Relaxed structures from a DFT study of Zr on Al's site at the intrinsic stacking fault on (111) in AlN (F-43m)

They can include metastable forms, forms that only their symmetry keeps from distorting, and reference structures, such as a clean host or a free molecule. Many lattices were held, and may come from another functional. Learned potentials proposed many of the starting structures, and made any amorphous part.

A periodic cell with the fault and a point defect at one site (131 Al, 132 N and 1 Zr atoms, charge +1), relaxed in r2SCAN:
264
Lattice="9.2651 -5.3492 0 0 10.6984 0 0 0 27.6933" pbc="T T T"
Al 4.634 -2.675 0.023
Al 7.723 -2.675 0.023
Al 0.001 -0.001 0.023
Al 3.09 0 0.024
Al 6.179 -0.001 0.023
Al 1.546 2.674 0.024
Al 4.634 2.674 0.024
Al 7.722 2.674 0.023
Al 0.002 5.349 0.023
Al 3.09 5.349 0.023
Al 6.178 5.349 0.023
Al 1.546 8.024 0.023
N 4.633 -2.674 1.915
N 7.722 -2.675 1.915
N 0 -0.001 1.915
N 3.089 0 1.916
N 6.178 -0.001 1.915
N 1.545 2.674 1.916
N 4.633 2.674 1.916
N 7.721 2.674 1.915
N 0.001 5.349 1.915
N 3.089 5.349 1.915
N 6.177 5.349 1.915
N 1.545 8.024 1.915
Al 6.178 -3.566 2.538
Al 1.545 -0.891 2.539
Al 4.633 -0.891 2.539
Al 7.722 -0.892 2.539
Al 0.001 1.782 2.539
Al 3.089 1.783 2.541
Al 6.177 1.782 2.539
Al 1.545 4.457 2.539
Al 4.633 4.457 2.539
Al 7.721 4.457 2.539
Al 0.001 7.132 2.538
Al 3.089 7.133 2.539
N 6.177 -3.566 4.433
N 1.544 -0.891 4.434
N 4.633 -0.891 4.434
N 7.722 -0.893 4.434
N 0.001 1.782 4.434
N 3.088 1.783 4.436
N 6.176 1.782 4.434
N 1.545 4.457 4.434
N 4.632 4.457 4.434
N 7.72 4.457 4.434
N 0 7.132 4.433
N 3.088 7.133 4.434
Al 7.721 -4.458 5.052
Al 3.088 -1.782 5.054
Al 6.177 -1.783 5.052
Al 1.544 0.891 5.056
Al 4.632 0.891 5.056
Al 7.721 0.891 5.052
Al 0.001 3.565 5.054
Al 3.088 3.565 5.056
Al 6.175 3.565 5.054
Al 1.544 6.241 5.052
Al 4.633 6.241 5.052
Al 0 8.915 5.052
N 7.721 -4.458 6.949
N 6.176 -1.783 6.949
N 7.72 0.891 6.949
N 1.544 6.24 6.949
N 4.632 6.24 6.949
N 0 8.915 6.949
N 3.088 -1.781 6.953
N 1.544 0.891 6.955
N 4.632 0.891 6.955
N 0.002 3.564 6.953
N 3.088 3.565 6.955
N 6.174 3.564 6.953
Al 7.72 -2.674 7.564
Al 3.088 0.002 7.572
Al 6.177 -0.001 7.566
Al 9.264 0 7.564
Al 1.546 2.673 7.572
Al 4.63 2.673 7.572
Al 7.721 2.675 7.564
Al 3.088 5.35 7.566
Al 6.177 5.349 7.564
Al 9.264 5.348 7.566
Al 1.544 8.022 7.564
Al 4.632 8.022 7.564
N 7.717 -2.672 9.462
N -0.001 0 9.466
N 3.088 0.003 9.48
N 6.176 -0.001 9.466
N 9.261 0 9.462
N 1.547 2.672 9.48
N 4.628 2.672 9.48
N 7.723 2.677 9.462
N 3.087 5.349 9.466
N 6.18 5.35 9.462
N 1.544 8.02 9.462
N 4.631 8.02 9.463
Al 6.176 -3.567 10.079
Al 9.256 -3.565 10.075
Al 4.635 -0.9 10.075
Al 7.72 -0.892 10.083
Al 3.088 1.783 10.101
Al 6.184 1.784 10.075
Al 1.538 4.464 10.075
Al 4.637 4.464 10.075
Al 7.72 4.457 10.082
Al -0.001 7.132 10.079
Al 3.087 7.131 10.083
Al 1.541 9.798 10.075
N 6.176 -3.567 11.978
N 9.248 -3.563 11.975
N 4.637 -0.908 11.975
N 7.722 -0.893 11.986
N 6.192 1.786 11.975
N 1.532 4.469 11.975
N 4.643 4.469 11.975
N 7.719 4.456 11.986
N -0.001 7.132 11.978
N 3.088 7.134 11.986
N 1.539 9.791 11.975
N 3.088 1.782 12.057
Al 6.185 -1.792 12.603
Al 9.264 -1.783 12.602
Al 1.498 0.864 12.56
Al 4.678 0.864 12.56
Al 7.732 0.887 12.603
Al 3.088 3.619 12.56
Al 6.177 3.566 12.602
Al 9.255 3.557 12.603
Al 7.708 6.237 12.603
Al 1.541 6.253 12.603
Al 4.635 6.252 12.603
Al 3.088 8.914 12.602
N 1.407 0.812 14.449
N 4.77 0.812 14.45
N 3.088 3.724 14.449
N 3.088 -1.766 14.5
N 6.203 -1.804 14.494
N 7.752 0.878 14.494
N 9.239 3.545 14.494
N 0.015 3.557 14.5
N 6.162 3.557 14.5
N 7.69 6.227 14.494
N 1.54 6.273 14.494
N 4.637 6.273 14.494
Al 6.177 -3.567 15.125
Al 9.195 -3.571 15.125
Al 4.671 -0.95 15.125
Al 7.73 -0.897 15.119
Zr 3.088 1.783 15.073
Al 6.246 1.778 15.125
Al 1.513 4.52 15.125
Al 4.664 4.52 15.125
Al 7.712 4.452 15.119
Al 0 7.132 15.125
Al 3.088 7.142 15.119
Al 1.506 9.748 15.125
N 6.178 -3.567 17.008
N 1.542 -0.89 17.006
N 4.637 -0.89 17.006
N 7.726 -0.894 17.003
N 0.001 1.779 17.006
N 6.178 1.779 17.006
N 1.549 4.459 17.006
N 4.63 4.459 17.006
N 7.718 4.455 17.003
N 0.001 7.132 17.008
N 3.089 7.136 17.003
N 3.089 1.783 17.116
Al 3.089 -1.783 17.636
Al 6.186 -1.787 17.638
Al 7.729 0.885 17.638
Al 0.001 3.566 17.636
Al 6.178 3.565 17.636
Al 9.258 3.562 17.638
Al 1.546 6.249 17.638
Al 4.633 6.25 17.638
Al 7.715 6.235 17.638
Al 1.51 0.871 17.684
Al 4.668 0.871 17.684
Al 3.089 3.606 17.684
N 3.09 -1.78 19.521
N 6.181 -1.783 19.523
N 7.724 0.888 19.523
N 0.005 3.564 19.521
N 6.175 3.564 19.521
N 1.548 6.242 19.523
N 4.633 6.242 19.523
N 7.722 6.238 19.523
N -0.001 8.915 19.523
N 1.539 0.887 19.55
N 4.642 0.887 19.55
N 3.09 3.574 19.55
Al 4.635 -2.672 20.161
Al 7.724 -2.677 20.16
Al 3.09 -0.004 20.176
Al 6.188 -0.006 20.175
Al 1.543 2.676 20.176
Al 4.637 2.676 20.176
Al 7.721 2.672 20.16
Al 0.005 5.348 20.16
Al 6.176 5.348 20.16
Al 9.257 5.343 20.175
Al 3.09 5.36 20.175
Al 1.545 8.026 20.16
N 4.635 -2.673 22.046
N 7.724 -2.676 22.046
N 7.722 2.673 22.046
N 0.004 5.348 22.046
N 6.177 5.348 22.046
N 1.546 8.025 22.046
N 3.091 -0.001 22.056
N 6.183 -0.003 22.055
N 1.546 2.674 22.056
N 4.635 2.675 22.056
N 9.264 5.347 22.055
N 3.091 5.353 22.055
Al 6.179 -3.567 22.681
Al 1.545 -0.893 22.687
Al 4.636 -0.893 22.687
Al 7.727 -0.894 22.685
Al 0.001 1.782 22.687
Al 3.091 1.783 22.689
Al 6.18 1.782 22.687
Al 1.547 4.459 22.687
Al 4.635 4.459 22.687
Al 7.719 4.455 22.685
Al 0.002 7.132 22.681
Al 3.09 7.136 22.685
N 6.179 -3.567 24.567
N 1.546 -0.892 24.572
N 4.635 -0.892 24.572
N 7.725 -0.893 24.57
N 0.002 1.782 24.572
N 3.09 1.783 24.574
N 6.179 1.782 24.572
N 1.546 4.458 24.572
N 4.635 4.458 24.572
N 7.721 4.456 24.57
N 0.002 7.132 24.567
N 3.09 7.134 24.57
Al 7.722 -4.459 25.2
Al 3.09 -1.783 25.202
Al 6.18 -1.784 25.2
Al 1.546 0.891 25.202
Al 4.635 0.891 25.202
Al 7.724 0.89 25.2
Al 0.003 3.565 25.202
Al 3.09 3.566 25.202
Al 6.178 3.565 25.202
Al 1.546 6.241 25.2
Al 4.635 6.241 25.2
Al 0.001 8.914 25.2
N 7.722 -4.458 27.089
N 3.09 -1.783 27.09
N 6.179 -1.784 27.089
N 1.546 0.891 27.09
N 4.634 0.891 27.09
N 7.723 0.891 27.089
N 0.002 3.565 27.09
N 3.09 3.566 27.09
N 6.178 3.565 27.09
N 1.546 6.241 27.089
N 4.634 6.241 27.089
N 0.001 8.915 27.089

A periodic cell with the fault and a point defect at one site (131 Al, 132 N and 1 Zr atoms, charge +1), relaxed in r2SCAN:
264
Lattice="9.2651 -5.3492 0 0 10.6984 0 0 0 27.6933" pbc="T T T"
Al 4.633 -2.675 0.017
Al 7.721 -2.674 0.017
Al 0.001 0 0.017
Al 3.089 0 0.016
Al 6.177 0 0.017
Al 1.545 2.674 0.017
Al 4.634 2.675 0.017
Al 7.722 2.674 0.017
Al 0 5.349 0.018
Al 3.089 5.349 0.018
Al 6.177 5.349 0.017
Al 1.545 8.023 0.018
N 4.632 -2.675 1.912
N 7.721 -2.675 1.912
N 0.001 0 1.911
N 3.089 0 1.911
N 6.177 0 1.912
N 1.545 2.674 1.911
N 4.633 2.675 1.912
N 7.722 2.674 1.912
N 0 5.349 1.912
N 3.089 5.349 1.912
N 6.177 5.349 1.912
N 1.544 8.023 1.912
Al 6.176 -3.566 2.533
Al 1.545 -0.892 2.531
Al 4.632 -0.891 2.53
Al 7.721 -0.891 2.533
Al 0 1.783 2.531
Al 3.089 1.783 2.531
Al 6.178 1.783 2.533
Al 1.544 4.457 2.531
Al 4.633 4.458 2.533
Al 7.722 4.458 2.531
Al 0 7.131 2.533
Al 3.089 7.131 2.533
N 6.176 -3.566 4.431
N 1.544 -0.892 4.428
N 4.631 -0.891 4.428
N 7.721 -0.891 4.431
N 0.001 1.783 4.429
N 3.089 1.783 4.429
N 6.178 1.783 4.431
N 1.544 4.455 4.428
N 4.634 4.458 4.431
N 7.723 4.459 4.428
N 0 7.131 4.431
N 3.089 7.131 4.431
Al 7.721 -4.457 5.045
Al 3.088 -1.783 5.045
Al 6.174 -1.782 5.045
Al 1.545 0.891 5.044
Al 4.633 0.892 5.045
Al 0 3.566 5.045
Al 3.089 3.566 5.045
Al 6.18 3.568 5.045
Al 1.544 6.237 5.045
Al 0.001 8.915 5.045
Al 7.721 0.891 5.05
Al 4.633 6.241 5.05
N 7.722 -4.455 6.946
N 6.169 -1.778 6.943
N 9.264 -1.785 6.946
N 1.545 0.891 6.946
N 4.632 0.894 6.946
N 3.09 3.564 6.946
N 6.185 3.571 6.943
N 1.544 6.231 6.943
N 0.003 8.915 6.946
N 3.086 8.915 6.946
N 7.721 0.891 6.952
N 4.633 6.241 6.952
Al 7.711 -2.669 7.549
Al 4.643 2.68 7.549
Al 1.545 8.012 7.549
Al 4.629 -2.673 7.564
Al 0 -0.001 7.554
Al 3.089 0 7.554
Al 6.174 0.002 7.564
Al 1.545 2.675 7.554
Al 7.725 2.676 7.564
Al 0 5.345 7.564
Al 3.089 5.345 7.564
Al 6.18 5.352 7.564
N 7.697 -2.66 9.444
N 4.657 2.689 9.444
N 1.545 7.996 9.444
N 0.005 0.003 9.466
N 3.084 0.003 9.466
N 6.169 0.007 9.467
N 9.264 -0.011 9.467
N 1.545 2.669 9.466
N 7.732 2.679 9.468
N 3.091 5.338 9.468
N 6.186 5.356 9.467
N 4.622 8.028 9.467
Al 9.232 -3.547 10.026
Al 3.122 1.802 10.025
Al 1.544 9.769 10.025
Al 6.166 -3.559 10.081
Al 4.63 -0.89 10.087
Al 7.71 -0.885 10.081
Al 6.188 1.79 10.081
Al 1.545 4.455 10.087
Al 4.645 4.464 10.081
Al 7.724 4.459 10.087
Al 0.001 7.119 10.081
Al 3.088 7.119 10.081
N 9.144 -3.496 11.934
N 3.211 1.854 11.933
N 1.545 9.666 11.933
N 4.62 -0.884 11.993
N 7.695 -0.875 11.982
N 6.205 1.797 11.982
N 9.264 1.752 11.982
N 1.545 4.442 11.993
N 4.659 4.475 11.982
N 7.735 4.466 11.993
N 3.09 7.101 11.982
N 6.149 7.147 11.982
Al 6.168 -1.778 12.62
Al 9.228 -1.729 12.619
Zr 1.545 0.891 12.613
Al 4.698 0.897 12.619
Al 7.721 0.892 12.618
Al 9.237 3.507 12.619
Al 3.126 3.621 12.619
Al 6.186 3.571 12.619
Al 1.545 6.23 12.619
Al 4.633 6.241 12.618
Al 7.656 6.246 12.619
Al 3.117 8.856 12.619
N 7.724 -4.454 14.501
N 6.174 -1.781 14.503
N 9.264 -1.787 14.501
N 4.631 0.896 14.501
N 7.721 0.892 14.501
N 3.091 3.562 14.501
N 6.18 3.568 14.502
N 1.545 6.237 14.502
N 4.633 6.241 14.501
N 0.005 8.915 14.5
N 3.084 8.916 14.501
N 1.545 0.892 14.645
Al 6.17 -3.563 15.134
Al 4.633 -0.891 15.134
Al 7.715 -0.887 15.134
Al 6.184 1.787 15.134
Al 1.545 4.458 15.134
Al 4.64 4.462 15.134
Al 7.722 4.457 15.134
Al 0 7.124 15.134
Al 3.09 7.125 15.134
Al 9.226 -3.543 15.19
Al 3.129 1.806 15.189
Al 1.545 9.761 15.189
N 6.177 -3.566 17.01
N 9.256 -3.561 17.044
N 4.631 -0.89 17.012
N 7.722 -0.891 17.01
N 3.099 1.788 17.044
N 6.178 1.783 17.01
N 1.545 4.455 17.012
N 4.633 4.458 17.01
N 7.723 4.459 17.012
N 0 7.132 17.01
N 3.089 7.132 17.01
N 1.545 9.796 17.044
Al 6.178 -1.783 17.64
Al 7.722 0.891 17.64
Al 6.177 3.566 17.64
Al 1.545 6.241 17.64
Al 4.633 6.241 17.64
Al 9.264 -1.774 17.655
Al 1.545 0.891 17.652
Al 4.642 0.889 17.654
Al 3.091 3.575 17.654
Al 9.259 3.56 17.654
Al 7.713 6.238 17.655
Al 3.096 8.909 17.654
N 3.092 -1.784 19.534
N 6.179 -1.784 19.526
N 1.545 0.891 19.535
N 4.636 0.889 19.535
N 7.722 0.891 19.526
N 0.001 3.569 19.535
N 3.089 3.57 19.534
N 6.176 3.565 19.525
N 9.263 3.565 19.535
N 1.545 6.242 19.525
N 4.633 6.241 19.526
N 7.719 6.238 19.535
Al 4.636 -2.676 20.165
Al 7.722 -2.675 20.166
Al 0 -0.001 20.168
Al 3.09 -0.001 20.168
Al 6.18 -0.002 20.165
Al 1.545 2.675 20.168
Al 4.633 2.675 20.165
Al 7.719 2.673 20.165
Al 6.175 5.347 20.165
Al 0.001 5.353 20.166
Al 3.088 5.352 20.165
Al 1.545 8.024 20.166
N 4.634 -2.675 22.051
N 7.722 -2.675 22.051
N 0 0 22.053
N 3.09 0 22.053
N 6.179 -0.001 22.051
N 1.545 2.675 22.053
N 4.633 2.675 22.051
N 7.72 2.674 22.051
N 6.176 5.348 22.051
N 0.001 5.35 22.051
N 3.089 5.35 22.051
N 1.545 8.024 22.051
Al 6.178 -3.567 22.682
Al 1.545 -0.892 22.683
Al 4.634 -0.892 22.682
Al 7.723 -0.892 22.682
Al 0.001 1.783 22.683
Al 3.089 1.783 22.683
Al 6.177 1.782 22.682
Al 1.545 4.458 22.682
Al 4.632 4.457 22.682
Al 7.721 4.457 22.682
Al 0 7.133 22.682
Al 3.089 7.133 22.682
N 6.177 -3.567 24.57
N 1.545 -0.892 24.57
N 4.633 -0.892 24.57
N 7.722 -0.892 24.57
N 0.001 1.783 24.571
N 3.089 1.783 24.57
N 6.177 1.783 24.57
N 1.545 4.457 24.57
N 4.633 4.457 24.57
N 7.722 4.457 24.57
N 0.001 7.132 24.57
N 3.089 7.132 24.57
Al 7.721 -4.458 25.197
Al 3.089 -1.783 25.197
Al 6.177 -1.783 25.196
Al 1.545 0.891 25.196
Al 4.633 0.891 25.197
Al 7.722 0.891 25.196
Al 0.001 3.566 25.197
Al 3.089 3.566 25.197
Al 6.177 3.566 25.196
Al 1.545 6.241 25.197
Al 4.633 6.241 25.196
Al 0.001 8.915 25.197
N 7.721 -4.458 27.088
N 3.089 -1.783 27.088
N 6.177 -1.783 27.087
N 1.545 0.891 27.087
N 4.633 0.892 27.087
N 7.721 0.891 27.087
N 0 3.566 27.088
N 3.089 3.566 27.088
N 6.178 3.566 27.088
N 1.545 6.24 27.088
N 4.633 6.241 27.087
N 0.001 8.915 27.088

A periodic cell with the fault and a point defect at one site (131 Al, 132 N and 1 Zr atoms, charge +1), relaxed in r2SCAN:
264
Lattice="9.2651 -5.3492 0 0 10.6984 0 0 0 27.6933" pbc="T T T"
Al 4.634 -2.676 0.027
Al 7.722 -2.676 0.028
Al 0 -0.001 0.029
Al 3.089 -0.001 0.029
Al 6.178 -0.001 0.027
Al 1.545 2.674 0.029
Al 4.632 2.673 0.029
Al 7.721 2.674 0.027
Al 0.001 5.349 0.027
Al 3.089 5.349 0.027
Al 6.176 5.348 0.027
Al 1.545 8.024 0.029
N 4.634 -2.676 1.917
N 7.722 -2.676 1.918
N 0 -0.001 1.918
N 3.089 -0.001 1.919
N 6.178 -0.001 1.917
N 1.545 2.674 1.919
N 4.632 2.673 1.918
N 7.721 2.674 1.917
N 0.001 5.349 1.917
N 3.089 5.349 1.917
N 6.177 5.348 1.917
N 1.545 8.024 1.918
Al 6.178 -3.567 2.544
Al 1.545 -0.892 2.546
Al 4.634 -0.893 2.545
Al 7.722 -0.892 2.544
Al 0.001 1.782 2.546
Al 3.089 1.782 2.546
Al 6.177 1.782 2.544
Al 1.545 4.458 2.545
Al 4.633 4.457 2.544
Al 7.721 4.456 2.545
Al 0 7.132 2.544
Al 3.089 7.132 2.544
N 6.178 -3.568 4.437
N 1.545 -0.892 4.439
N 4.634 -0.893 4.437
N 7.722 -0.893 4.437
N 0.001 1.782 4.438
N 3.088 1.782 4.439
N 6.177 1.782 4.437
N 1.545 4.457 4.437
N 4.632 4.456 4.437
N 7.721 4.456 4.437
N 0 7.132 4.437
N 3.089 7.132 4.437
Al 7.722 -4.459 5.061
Al 3.089 -1.784 5.061
Al 6.178 -1.785 5.059
Al 1.545 0.891 5.063
Al 4.633 0.89 5.061
Al 7.721 0.891 5.058
Al 0.001 3.565 5.061
Al 3.088 3.565 5.061
Al 6.176 3.565 5.06
Al 1.545 6.241 5.06
Al 4.633 6.24 5.058
Al 0 8.915 5.061
N 7.723 -4.46 6.956
N 3.089 -1.783 6.956
N 6.179 -1.785 6.955
N 1.545 0.89 6.959
N 4.632 0.89 6.957
N 7.722 0.89 6.953
N 0.002 3.565 6.956
N 3.088 3.564 6.957
N 6.176 3.564 6.955
N 1.545 6.242 6.955
N 4.633 6.24 6.953
N 0 8.916 6.956
Al 4.634 -2.676 7.572
Al 7.723 -2.677 7.576
Al 0.001 -0.001 7.579
Al 3.088 -0.001 7.579
Al 6.178 -0.002 7.572
Al 1.545 2.673 7.579
Al 4.631 2.672 7.576
Al 7.721 2.673 7.572
Al 0.001 5.349 7.572
Al 3.089 5.349 7.572
Al 6.177 5.348 7.572
Al 1.545 8.025 7.576
N 7.724 -2.677 9.476
N 0.002 0 9.48
N 3.088 0 9.48
N 6.178 -0.001 9.469
N 1.545 2.672 9.48
N 4.63 2.672 9.476
N 7.721 2.673 9.469
N 0 5.348 9.469
N 3.089 5.348 9.469
N 6.177 5.348 9.469
N 1.545 8.026 9.476
N 4.633 8.022 9.469
Al 1.545 -0.891 10.1
Al 4.635 -0.894 10.086
Al 7.721 -0.892 10.086
Al 0.002 1.781 10.099
Al 3.087 1.781 10.1
Al 6.178 1.782 10.086
Al 1.545 4.459 10.086
Al 4.634 4.457 10.086
Al 7.719 4.455 10.086
Al 0 7.131 10.086
Al 3.089 7.13 10.086
Al 6.177 7.131 10.086
N 6.175 -3.566 11.985
N 1.545 -0.889 12.011
N 4.636 -0.894 11.985
N 7.72 -0.891 11.985
N 0.003 1.781 12.011
N 3.086 1.781 12.011
N 6.179 1.783 11.985
N 1.544 4.461 11.985
N 4.635 4.458 11.985
N 7.718 4.455 11.985
N 0 7.129 11.986
N 3.089 7.129 11.985
Al 6.179 -1.785 12.605
Al 1.544 0.891 12.629
Al 4.643 0.886 12.599
Al 7.721 0.891 12.602
Al -0.001 3.577 12.599
Al 3.09 3.577 12.599
Al 6.175 3.564 12.605
Al 9.256 3.559 12.599
Al 1.545 6.242 12.605
Al 4.633 6.24 12.603
Al 7.711 6.235 12.599
Al 3.098 8.908 12.599
N 6.178 -1.785 14.498
N 9.262 -1.766 14.488
N 4.65 0.885 14.487
N 7.721 0.891 14.491
N 3.092 3.583 14.487
N 6.176 3.565 14.498
N 9.251 3.553 14.487
N 1.544 6.241 14.498
N 4.633 6.24 14.491
N 7.704 6.234 14.487
N 3.103 8.903 14.487
N 1.544 0.891 14.57
Al 9.219 -3.54 15.057
Al 4.636 -0.894 15.104
Al 7.713 -0.883 15.106
Al 3.135 1.809 15.057
Al 6.188 1.785 15.106
Al 9.262 1.771 15.106
Al 1.544 4.461 15.105
Al 4.641 4.466 15.106
Al 7.718 4.455 15.104
Al 3.092 7.12 15.106
Al 6.165 7.134 15.106
Al 1.544 9.752 15.057
N 9.129 -3.488 16.951
N 4.622 -0.886 17
N 7.696 -0.872 16.997
N 6.207 1.794 16.997
N 9.26 1.751 16.997
N 3.225 1.861 16.951
N 1.545 4.444 17.001
N 4.658 4.477 16.997
N 7.733 4.464 17.001
N 3.093 7.1 16.997
N 6.147 7.143 16.997
N 1.544 9.648 16.951
Al 6.171 -1.78 17.622
Al 9.231 -1.723 17.627
Zr 1.545 0.891 17.573
Al 4.702 0.89 17.626
Al 7.721 0.891 17.628
Al 9.23 3.505 17.626
Al 3.123 3.626 17.626
Al 6.183 3.569 17.622
Al 1.544 6.233 17.622
Al 4.633 6.24 17.628
Al 7.651 6.239 17.626
Al 3.124 8.855 17.626
N 3.091 -1.782 19.515
N 6.178 -1.784 19.514
N 4.633 0.889 19.515
N 7.721 0.891 19.519
N 0.002 3.567 19.515
N 3.087 3.567 19.515
N 6.177 3.565 19.514
N 9.264 3.567 19.515
N 1.545 6.241 19.514
N 4.633 6.24 19.519
N 7.721 6.238 19.515
N 1.545 0.891 19.629
Al 4.639 -2.679 20.159
Al 7.719 -2.674 20.155
Al 3.121 -0.019 20.198
Al 6.183 -0.004 20.159
Al 1.545 2.712 20.198
Al 4.635 2.675 20.155
Al 7.715 2.67 20.159
Al 6.171 5.345 20.159
Al 9.233 5.33 20.198
Al 0.001 5.356 20.159
Al 3.089 5.356 20.159
Al 1.545 8.021 20.155
N 4.635 -2.675 22.043
N 7.724 -2.677 22.04
N 6.178 -0.003 22.043
N 4.631 2.673 22.04
N 7.719 2.674 22.043
N 6.176 5.347 22.043
N 0.002 5.351 22.043
N 3.088 5.351 22.043
N 1.545 8.026 22.04
N 3.097 -0.005 22.067
N 1.545 2.683 22.067
N 9.258 5.344 22.067
Al 9.263 -3.565 22.692
Al 4.642 -0.897 22.693
Al 7.724 -0.893 22.681
Al 3.091 1.784 22.692
Al 6.175 1.781 22.681
Al 1.545 4.468 22.693
Al 4.631 4.456 22.681
Al 7.712 4.452 22.693
Al 0 7.134 22.681
Al 3.09 7.134 22.681
Al 6.179 7.13 22.681
Al 1.545 9.803 22.692
N 6.179 -3.568 24.566
N 1.545 -0.893 24.573
N 4.637 -0.894 24.574
N 7.723 -0.893 24.566
N 0 1.783 24.574
N 3.089 1.783 24.574
N 6.176 1.781 24.566
N 1.545 4.461 24.574
N 4.632 4.456 24.566
N 7.718 4.455 24.574
N 0 7.133 24.566
N 3.089 7.133 24.566
Al 3.09 -1.784 25.205
Al 6.181 -1.786 25.204
Al 1.545 0.891 25.206
Al 4.634 0.89 25.205
Al 7.721 0.891 25.2
Al 0.001 3.567 25.205
Al 3.088 3.567 25.205
Al 6.174 3.563 25.204
Al 1.545 6.244 25.204
Al 4.633 6.24 25.2
Al 7.721 6.239 25.205
Al -0.001 8.915 25.205
N 3.089 -1.784 27.091
N 6.179 -1.785 27.09
N 1.545 0.891 27.092
N 4.633 0.89 27.091
N 7.721 0.891 27.087
N 0.001 3.566 27.091
N 3.089 3.566 27.091
N 6.175 3.564 27.09
N 1.545 6.242 27.09
N 4.633 6.24 27.087
N 7.721 6.24 27.091
N 0 8.914 27.091
